Relaxed crystal structures

Zn3TeO6 (R3), relaxed in r2SCAN:
{"group": "R3", "cell": {"a": 5.19, "c": 13.795}, "sites": [["Te", "3a", 0, 0, 0.162], ["Zn", "3a", 0, 0, 0.3769], ["Zn", "3a", 0, 0, 0.6489], ["Zn", "3a", 0, 0, 0.8691], ["O", "9b", 0.2881, -0.0078, 0.2512], ["O", "9b", 0.3327, 0.3007, 0.0903]]}

Si2O3Te (Ima2), relaxed in r2SCAN:
{"group": "Ima2", "cell": {"a": 12.724, "b": 7.912, "c": 5.001}, "sites": [["Si", "8c", 0.0926, 0.1351, 0.061], ["O", "8c", 0.0802, 0.2028, 0.365], ["O", "4a", 0, 0, 0.0012], ["Te", "4b", 0.25, 0.9604, 0.967]]}

Ge2O3Te (Ima2), relaxed in r2SCAN:
{"group": "Ima2", "cell": {"a": 13.242, "b": 8.053, "c": 5.027}, "sites": [["Ge", "8c", 0.0988, 0.1295, 0.0865], ["O", "8c", 0.0848, 0.177, 0.4257], ["O", "4a", 0, 0, 0.9847], ["Te", "4b", 0.25, 0.9545, 0.948]]}
